Relaxed structures: Pmmn TaNi3(100) on Pm-3m NiAl(110)

3 cells of TaNi3(100) on 6 of NiAl(110), with [010] along [1-11]; the film is strained by +3.9% and −1.9% in the plane and −0.8% along its normal. The learned potential PET-MAD placed the film on the substrate, for up to three pairs of terminations. DFT then relaxed up to 6 Å on each side of the interface, with the rest of the substrate held and the rest of the film rigid, and the same atoms of each slab alone.

The interface (36 Al, 90 Ni and 18 Ta atoms), relaxed in r2SCAN+rVV10:
144
Lattice="2.8572 4.0408 0 -11.429 8.0815 0 0 0 35.84" pbc="T T F"
Al -4.286 4.044 6.636
Al -1.429 4.044 6.636
Al 1.428 4.044 6.636
Al -10.001 8.085 6.636
Al -7.144 8.085 6.636
Al -4.286 8.085 6.636
Ni -2.857 2.023 6.774
Ni 0 2.023 6.774
Ni -8.572 6.063 6.774
Ni -5.714 6.063 6.774
Ni -2.857 6.063 6.774
Ni -8.572 10.104 6.774
Al -1.429 2.02 8.696
Al 1.428 2.02 8.696
Al -7.144 6.061 8.696
Al -4.287 6.061 8.696
Al -1.429 6.061 8.696
Al -7.144 10.102 8.696
Ni -2.858 4.04 8.751
Ni -0.001 4.04 8.751
Ni 2.856 4.04 8.751
Ni -8.573 8.081 8.751
Ni -5.715 8.081 8.751
Ni -2.858 8.081 8.751
Ni -2.857 2.02 10.719
Ni 0 2.02 10.719
Al -4.286 4.041 10.728
Al -1.429 4.041 10.728
Al 1.428 4.041 10.728
Ni -8.572 6.061 10.719
Ni -5.714 6.061 10.719
Ni -2.857 6.061 10.719
Al -10.001 8.082 10.728
Al -7.144 8.082 10.728
Al -4.286 8.082 10.728
Ni -8.572 10.102 10.719
Ni -2.856 4.027 12.728
Al -1.423 6.048 12.75
Al -7.136 6.072 12.725
Al -4.288 6.055 12.722
Ni -8.576 8.094 12.743
Ni -5.711 8.092 12.736
Ni -2.854 8.068 12.724
Ni -0.011 0.011 12.776
Al -1.435 2.013 12.762
Al 1.422 2.023 12.765
Ni -0.003 4.027 12.771
Al -7.152 10.115 12.751
Al -4.297 4.033 14.733
Ni -2.894 6.045 14.729
Ni -8.529 6.089 14.73
Ni -5.699 6.081 14.734
Al -7.134 8.104 14.747
Al -4.268 8.099 14.734
Ni -0.026 2.014 14.816
Al -1.459 4.031 14.78
Al 1.409 4.031 14.811
Ni -0.009 6.04 14.811
Al -9.991 8.09 14.783
Ni -8.581 10.117 14.808
Ni -5.759 4.114 16.746
Ni -2.927 4.069 16.744
Al -1.543 6.122 16.738
Ni -5.607 8.093 16.733
Al -7.025 10.045 16.713
Al 1.383 1.99 16.835
Ni -0.073 4.09 16.801
Al -7.115 6.145 16.768
Al -4.298 6.054 16.793
Ni -8.555 8.09 16.772
Ni -8.543 12.027 16.784
Al -1.427 2.032 16.85
Ni -4.434 3.722 18.809
Ni -3.017 5.711 18.822
Ni -5.744 6.106 18.773
Ni -8.411 6.381 18.81
Ni -6.989 8.395 18.807
Ni -0.669 1.029 18.914
Ni 0.732 3.047 18.909
Ni -1.848 3.433 18.864
Ta -4.236 8.065 18.945
Ni -9.63 8.736 18.88
Ta -0.345 5.394 19.056
Ta -8.156 10.73 19.051
Ta -4.537 5.258 20.92
Ni -7.119 5.57 20.919
Ni -2.94 7.163 20.924
Ni -5.705 7.562 20.919
Ta -8.357 7.909 20.944
Ta -0.733 2.553 20.994
Ni -3.299 2.93 20.975
Ni 0.866 4.452 21.018
Ni -1.881 4.893 20.976
Ni -10.942 8.227 21.005
Ni -6.766 9.811 20.966
Ni -9.562 10.221 21.006
Ni -4.494 3.69 23.032
Ni -3.055 5.721 23.029
Ni -5.777 6.111 23.016
Ni -8.292 6.352 23.031
Ta -4.204 8.03 23.023
Ni -6.856 8.385 23.031
Ni -9.585 8.793 23.047
Ni -0.671 0.979 23.06
Ni 0.769 3.018 23.065
Ni -1.981 3.443 23.051
Ta -0.398 5.354 23.052
Ta -8.008 10.707 23.05
Ta -0.719 2.538 25.111
Ni -3.302 2.86 25.121
Ni 0.855 4.456 25.118
Ni -1.884 4.864 25.121
Ta -4.529 5.232 25.111
Ni -7.112 5.554 25.121
Ni -2.955 7.15 25.118
Ni -5.693 7.558 25.121
Ta -8.339 7.926 25.111
Ni -10.921 8.248 25.121
Ni -6.765 9.843 25.118
Ni -9.503 10.252 25.121
Ni -0.685 0.996 27.192
Ni 0.746 3.02 27.192
Ni -1.956 3.41 27.19
Ni -4.495 3.69 27.192
Ta -0.407 5.347 27.214
Ni -3.063 5.714 27.192
Ni -5.765 6.104 27.19
Ni -8.305 6.384 27.192
Ta -4.216 8.04 27.214
Ni -6.873 8.408 27.192
Ni -9.575 8.798 27.19
Ta -8.026 10.734 27.214
Ta -0.719 2.539 29.175
Ni -3.317 2.82 29.233
Ni -1.851 4.89 29.232
Ta -4.529 5.233 29.175
Ni -7.127 5.513 29.233
Ni -5.661 7.584 29.232
Ta -8.339 7.927 29.175
Ni -10.937 8.207 29.233
Ni -9.47 10.278 29.232
Ni 0.798 4.496 29.253
Ni -3.012 7.19 29.253
Ni -6.821 9.884 29.253

The strained slab of Pmmn TaNi3(100) alone (54 Ni and 18 Ta atoms), relaxed in r2SCAN+rVV10:
72
Lattice="2.8572 4.0408 0 -11.429 8.0815 0 0 0 24" pbc="T T F"
Ni -1.937 3.397 6.814
Ni -5.747 6.091 6.814
Ni -9.556 8.784 6.814
Ni -0.682 1.048 6.858
Ni 0.696 2.997 6.858
Ni -4.492 3.742 6.858
Ta -0.407 5.346 6.915
Ni -3.114 5.691 6.858
Ni -8.301 6.436 6.858
Ta -4.217 8.04 6.915
Ni -6.924 8.385 6.858
Ta -8.027 10.734 6.915
Ta -0.735 2.547 8.872
Ni -3.302 2.852 8.888
Ni 0.834 4.468 8.89
Ni -1.878 4.866 8.888
Ta -4.545 5.241 8.872
Ni -7.111 5.545 8.888
Ni -2.976 7.162 8.89
Ni -5.687 7.559 8.888
Ta -8.354 7.935 8.872
Ni -10.921 8.239 8.888
Ni -6.786 9.856 8.89
Ni -9.497 10.253 8.888
Ni -0.679 0.981 10.959
Ni 0.76 3.017 10.959
Ni -1.989 3.434 10.96
Ni -4.489 3.675 10.959
Ta -0.405 5.344 10.967
Ni -3.049 5.71 10.959
Ni -5.799 6.128 10.96
Ni -8.299 6.369 10.959
Ta -4.215 8.038 10.967
Ni -6.859 8.404 10.959
Ni -9.608 8.821 10.96
Ta -8.024 10.732 10.967
Ta -0.727 2.542 13.03
Ni -3.309 2.864 13.04
Ni 0.847 4.459 13.037
Ni -1.891 4.868 13.04
Ta -4.536 5.236 13.03
Ni -7.119 5.558 13.04
Ni -2.963 7.153 13.037
Ni -5.701 7.561 13.04
Ta -8.346 7.93 13.03
Ni -10.929 8.252 13.04
Ni -6.772 9.847 13.037
Ni -9.511 10.255 13.04
Ni -0.693 1 15.111
Ni 0.739 3.024 15.111
Ni -1.963 3.414 15.108
Ni -4.502 3.694 15.111
Ta -0.414 5.35 15.133
Ni -3.071 5.718 15.111
Ni -5.773 6.108 15.108
Ni -8.312 6.388 15.111
Ta -4.224 8.044 15.133
Ni -6.88 8.411 15.111
Ni -9.582 8.802 15.108
Ta -8.034 10.738 15.133
Ta -0.727 2.543 17.094
Ta -4.537 5.237 17.094
Ta -8.346 7.931 17.094
Ni -3.325 2.823 17.152
Ni 0.79 4.5 17.171
Ni -1.858 4.894 17.151
Ni -7.134 5.517 17.152
Ni -3.019 7.194 17.171
Ni -5.668 7.587 17.151
Ni -10.944 8.211 17.152
Ni -6.829 9.887 17.171
Ni -9.478 10.281 17.151
